Relaxed structures: amorphous Fe57P20W13Co10

A learned potential made each cell by melting and quenching, and DFT then relaxed it at 0 K.

A cell of the glass, with its volume free (10 Co, 57 Fe, 20 P and 13 W atoms), relaxed in r2SCAN:
100
Lattice="10.6969 0 0 0 10.6969 0 0 0 10.6969" pbc="T T T"
Fe 4.219 1.657 0.024
Fe 3.543 9.808 0.129
Fe 7.025 5.986 0.215
Fe 8.343 3.919 0.292
Fe 5.788 8.366 0.351
W 1.474 0.526 0.529
Fe 9.728 1.605 0.458
Fe 3.009 7.53 0.672
P 8.779 7.275 0.806
Fe 1.914 5.453 0.972
P 10.355 4.757 1.074
Fe 1.157 8.838 1.176
Co 8.115 10.626 1.233
Fe 5.436 0.072 1.306
Co 1.136 3.058 1.326
Fe 4.619 6.087 1.689
P 7.934 2.079 1.872
Fe 3.591 3.917 1.871
Fe 0.082 6.911 1.853
P 10.234 10.389 1.936
Fe 3.192 1.455 2.107
Fe 5.549 2.525 2.12
P 6.43 4.792 2.06
Fe 2.818 9.83 2.441
Fe 4.693 8.492 2.5
P 6.816 9.42 2.521
Co 9.617 3.236 2.563
Fe 8.658 5.627 2.612
Fe 9 8.571 2.665
Fe 6.651 7.089 2.92
Fe 0.629 1.28 3.052
Fe 0.74 4.798 3.19
Fe 6.872 0.869 3.327
W 2.497 6.845 3.328
P 2.143 2.876 3.428
Fe 4.687 0.17 3.591
W 0.86 9.142 3.77
W 7.193 3.57 3.992
Fe 4.879 4.942 4.005
Fe 10.404 6.831 4.141
Fe 4.495 2.563 4.323
W 8.93 1.634 4.377
P 4.808 7.156 4.365
P 8.281 7.374 4.521
Fe 2.447 0.63 4.734
Fe 2.56 4.527 4.749
Co 9.417 4.583 4.773
Fe 7.251 9.753 4.927
Fe 0.436 2.96 5.038
W 3.228 8.842 5.031
P 0.131 0.369 5.141
Fe 9.609 9.003 5.392
P 0.757 5.395 5.619
Fe 6.615 6.333 5.581
Co 6.512 1.493 5.654
P 4.93 10.508 5.681
Co 1.025 7.662 5.9
P 3.948 3.851 6.266
Fe 6.076 3.98 6.283
Fe 8.459 2.822 6.433
Co 9.315 6.641 6.383
Fe 3.928 6.198 6.45
Fe 5.265 8.21 6.62
W 8.953 0.27 6.827
P 2.725 1.547 6.823
P 8.012 4.97 6.844
Fe 1.257 10.027 6.837
Fe 7.805 8.406 7.013
Fe 0.423 1.741 7.153
Fe 10.238 4.183 7.214
Fe 6.332 10.416 7.273
P 2.672 8.017 7.357
Fe 2.025 4.023 7.464
Fe 3.732 10.147 7.559
Fe 0.684 6.303 7.785
P 7.148 1.703 7.933
W 10.137 8.533 8.033
W 4.701 2.176 8.143
Fe 6.355 6.327 8.135
Fe 4.54 4.737 8.412
Fe 7.021 3.917 8.735
P 6.312 8.729 8.753
Fe 9.213 2.44 8.879
Fe 10.63 0.181 9.005
Co 2.433 0.87 8.951
Fe 8.904 5.493 9.015
Co 4.22 8.121 8.998
W 2.54 6.079 9.235
W 8.074 10.404 9.329
Fe 8.219 7.744 9.448
Fe 1.678 9.051 9.355
Co 5.236 10.568 9.457
P 0.74 2.263 9.639
Fe 0.312 4.478 9.619
W 2.786 3.486 10.008
P 4.822 6.305 10.122
Fe 0.193 6.911 10.119
W 6.812 1.797 10.414
Fe 5.387 4.027 10.638
Fe 9.829 9.224 10.663

A cell of the glass, with its volume free (10 Co, 57 Fe, 20 P and 13 W atoms), relaxed in r2SCAN:
100
Lattice="10.6834 0 0 0 10.6834 0 0 0 10.6834" pbc="T T T"
P 3.151 8.499 0.032
W 4.788 5.98 0.235
P 9.899 9.724 0.527
P 0.716 1.774 0.773
Fe 0.894 4.033 0.76
P 6.773 4.697 0.972
Fe 7.408 6.965 1
Co 9.012 4.452 1.087
W 5.939 0.803 1.314
W 9.022 1.285 1.293
Fe 3.055 1.699 1.342
Fe 7.648 9.638 1.253
Fe 4.945 3.381 1.393
Fe 5.392 8.522 1.406
Fe 1.037 8.573 1.481
P 0.819 6.25 1.565
Co 3.334 9.963 1.793
W 2.877 4.931 2.081
Co 9.596 7.265 2.102
Fe 3.314 7.439 2.083
Fe 0.982 0.164 2.505
W 7.224 2.849 2.608
Fe 5.538 6.161 2.638
Co 9.506 9.766 2.695
P 9.562 3.235 2.911
Fe 7.812 5.463 2.944
Fe 1.09 2.588 3.023
P 3.315 2.921 3.29
Fe 10.565 5.091 3.282
W 7.346 8.219 3.329
Co 5.185 10.012 3.436
Fe 7.244 0.354 3.523
Co 5.092 1.8 3.529
Co 1.373 6.915 3.599
Fe 3.021 0.529 3.848
P 2.56 8.874 3.759
Fe 9.455 1.314 4.148
P 3.818 5.93 4.115
Fe 5.629 4.174 4.225
P 9.065 6.74 4.236
Fe 4.755 7.931 4.169
Fe 1.972 4.646 4.527
Fe 0.248 8.82 4.505
P 8.726 9.834 4.728
P 0.995 1.01 4.948
W 8.45 4.265 5.034
Fe 6.653 6.321 5.016
Fe 6.951 2.208 5.229
Fe 0.148 3.302 5.204
Fe 2.711 2.378 5.513
Fe 5.272 0.485 5.625
Co 6.44 9.066 5.586
Fe 3.669 9.435 5.801
W 10.634 6.105 5.855
Fe 3.97 4.764 6.02
W 2.534 7.029 5.953
P 4.844 2.673 6.126
Fe 8.825 8.15 6.145
P 9.046 2.162 6.226
Fe 10.206 0.007 6.334
Fe 7.686 0.036 6.793
Fe 6.152 4.418 6.833
W 5.058 7.329 6.777
Fe 1.691 4.449 6.865
Fe 0.61 8.497 7.016
Fe 8.043 5.807 7.193
W 0.9 1.997 7.429
Fe 9.954 4.103 7.534
Fe 3.453 0.653 7.825
Fe 5.477 9.843 7.853
W 6.141 1.865 7.976
Co 3.567 3.129 7.966
Fe 7.3 8.136 8.048
P 1.241 10.392 8.088
Fe 1.112 6.454 8.214
P 9.613 7.148 8.193
Fe 2.915 8.69 8.214
Fe 8.887 1.582 8.314
W 3.545 5.716 8.312
Fe 9.374 9.596 8.333
P 7.803 3.603 8.361
P 6.034 6.129 8.652
P 1.233 4.377 9.136
Fe 5.538 3.995 9.449
Fe 4.876 7.906 9.363
Fe 0.668 8.527 9.649
Fe 7.311 0.351 9.742
Fe 10.54 0.597 9.669
Fe 1.964 2.158 9.651
Fe 7.98 5.478 9.665
Fe 9.914 3.13 9.877
Fe 4.628 1.781 9.972
P 6.651 8.906 10.127
Co 4.556 10.193 10.119
Fe 8.851 8.071 10.172
Fe 10.312 6.015 10.266
Fe 2.235 10.621 10.316
Fe 3.241 3.976 10.368
Fe 7.318 2.663 10.501
Fe 2.208 6.431 10.459

A cell of the glass, with its volume free (10 Co, 57 Fe, 20 P and 13 W atoms), relaxed in r2SCAN:
100
Lattice="10.6705 0 0 0 10.6705 0 0 0 10.6705" pbc="T T T"
Fe 4.258 2.453 0.13
Fe 5.924 9.367 0.117
Fe 9.871 3.087 0.267
Fe 10.173 9.947 0.251
Fe 8.417 5.974 0.391
Fe 7.148 2.049 0.648
Fe 6.107 4.419 0.604
Co 5.586 6.917 0.605
Fe 1.366 8.176 0.586
P 0.832 1.369 0.785
P 9.836 7.706 0.978
W 0.296 5.379 1.053
P 2.563 4.255 1.302
Co 2.909 6.428 1.258
Co 2.611 0.315 1.413
Fe 3.796 8.671 1.387
Fe 9.455 1.341 1.734
Co 7.566 8.044 1.774
Fe 7.524 10.376 1.835
Fe 5.201 0.471 1.877
P 5.42 2.77 2.054
P 6.967 5.895 2.175
W 8.683 4.024 2.282
Fe 0.539 3.155 2.42
P 1.78 9.333 2.554
W 2.931 2.331 2.75
Fe 9.105 6.6 2.816
Fe 10.11 9.169 2.755
Fe 4.718 6.184 2.884
Fe 0.907 7.18 2.886
Fe 5.641 8.75 2.912
Fe 7.275 1.963 3.195
Fe 0.944 0.724 3.385
Fe 2.377 5.13 3.412
Fe 6.319 4.212 3.519
P 8.951 0.303 3.55
Fe 3.108 7.751 3.716
Fe 3.631 10.311 3.7
Fe 7.942 9.045 4.011
P 6.022 0.159 4.102
W 10.584 4.961 4.097
Fe 4.804 2.027 4.17
Fe 7.047 6.852 4.231
Fe 9.485 2.334 4.326
P 4.234 4.187 4.372
Co 1.452 3.038 4.794
P 5.022 7.496 4.948
Fe 1.39 9.113 4.895
W 9.652 7.516 4.991
Fe 8.294 4.997 5.057
P 1.343 6.749 5.193
Fe 10.062 10.227 5.284
Fe 2.808 1.095 5.468
Fe 7.752 0.495 5.592
W 6.758 2.895 5.612
Fe 3.509 6.002 5.567
P 0.539 1.33 5.7
Fe 6.165 9.209 5.691
Fe 3.664 9.484 6.072
W 5.864 5.264 6.181
Fe 10.048 3.538 6.286
Fe 3.858 3.206 6.41
W 5.133 0.863 6.538
P 8.603 9.258 6.559
W 1.698 4.772 6.693
Fe 10.116 5.909 6.918
W 7.673 7.073 6.928
Fe 9.509 1.41 7.174
Fe 2.562 7.566 7.16
Co 5.024 7.557 7.229
Fe 0.168 8.258 7.171
Fe 1.52 10.322 7.309
Fe 1.394 2.338 7.518
Fe 7.98 4.082 7.509
P 7.179 1.578 7.574
Fe 3.977 5.526 7.91
Fe 6.939 9.714 8.052
Fe 4.211 9.654 8.381
Fe 3.484 1.343 8.483
W 5.552 3.379 8.484
P 3.027 3.602 8.619
Fe 9.596 9.948 8.581
W 10.473 4.233 8.849
P 8.603 5.872 8.791
Co 6.362 5.772 8.934
P 1.56 8.472 8.996
P 5.957 7.915 9.113
Co 0.094 1.453 9.257
Fe 8.44 1.855 9.313
W 1.733 5.905 9.336
Fe 5.87 0.894 9.43
Fe 10.236 7.254 9.43
Fe 3.772 7.515 9.687
Fe 1.827 10.648 9.72
Co 7.933 4.002 9.954
Fe 8.066 8.242 10.021
Co 1.729 3.174 10.31
Fe 4.046 4.991 10.294
P 7.907 10.561 10.281
P 4.068 0.049 10.512

A cell of the glass, with its volume free (10 Co, 57 Fe, 20 P and 13 W atoms), relaxed in r2SCAN:
100
Lattice="10.6747 0 0 0 10.6747 0 0 0 10.6747" pbc="T T T"
W 10.111 4.951 0.019
Fe 3.307 3.066 0.086
Co 10.126 0.622 0.328
Fe 7.315 1.587 0.303
Fe 0.755 2.778 0.431
Fe 4.993 1.149 0.742
P 6.983 10.045 0.666
Fe 7.172 4.427 0.762
Fe 4.849 9.225 0.77
Fe 2.098 5.34 0.979
Co 9.108 8.877 1.087
W 2.207 0.741 1.166
Fe 4.632 6.851 1.162
Fe 9.03 2.876 1.4
Fe 4.753 4.325 1.635
Fe 8.771 6.451 1.72
Fe 0.448 7.181 1.773
Co 2.594 8.677 1.751
P 2.139 3.123 2.158
P 6.57 6.045 2.163
Fe 6.87 8.309 2.162
Fe 0.349 9.8 2.256
W 8.507 0.309 2.435
Fe 0.219 1.603 2.458
Fe 6.654 2.613 2.519
P 3.847 10.336 2.537
Fe 5.998 0.046 2.616
W 0.039 4.319 2.615
P 2.768 6.704 2.898
W 4.088 2.063 3.037
Fe 7.964 4.537 3.262
Co 2.891 4.591 3.518
Fe 4.992 5.88 3.69
P 9.859 6.222 3.741
W 9.285 8.633 3.671
Fe 9.057 2.424 3.766
Fe 4.229 8.511 3.805
W 1.942 0.064 4.009
Co 7.583 6.821 4.026
Fe 1.282 8.028 4.121
Co 10.233 0.434 4.387
Fe 6.612 9.283 4.397
Fe 6.826 1.223 4.52
Fe 0.953 2.663 4.517
Fe 4.985 3.528 4.898
W 4.601 0.22 4.993
P 7.336 3.233 5.131
Fe 1.136 5.526 5.063
P 5.798 7.312 5.188
P 8.407 10.347 5.211
Fe 3.299 6.877 5.339
W 9.508 4.366 5.469
P 2.894 4.129 5.642
Fe 3.023 1.834 5.717
Fe 6.592 5.205 5.747
Co 9.949 6.989 5.739
Fe 0.019 9.245 5.82
Fe 2.528 9.265 5.984
Fe 7.86 8.244 6.192
W 9.116 1.825 6.305
W 0.954 0.9 6.642
Fe 4.972 8.838 6.645
Co 6.688 0.01 6.719
Fe 0.983 3.465 6.757
P 1.169 7.302 6.76
Fe 5.825 2.217 6.894
P 8.45 6.006 6.979
Co 2.52 5.53 7.327
P 4.366 6.661 7.436
Fe 9.077 10.037 7.402
Fe 3.666 0.05 7.568
Fe 7.598 3.845 7.579
Fe 5.258 4.666 7.818
Fe 10.551 5.477 7.766
Fe 6.568 6.829 7.834
W 3.439 2.967 7.894
Fe 9.676 7.827 8.113
Fe 2.834 8.068 8.14
P 7.047 9.035 8.19
Fe 0.964 9.457 8.158
Fe 10.059 3.027 8.442
Fe 7.858 1.525 8.566
P 10.149 0.753 8.716
W 1.528 4.161 9.225
Fe 5.765 10.658 9.183
Fe 1.554 1.365 9.257
Fe 8.092 5.678 9.295
Fe 4.978 8.148 9.264
Fe 1.104 6.801 9.437
P 3.856 1.263 9.519
Fe 5.722 3.108 9.67
Fe 3.673 5.397 9.706
Fe 8.497 10.05 9.706
P 8.326 3.389 9.846
P 5.902 5.759 9.95
Co 3.015 9.913 9.95
P 9.651 7.307 10.34
Fe 7.157 7.862 10.336
P 2.919 7.713 10.488
Fe 0.709 9.24 10.547
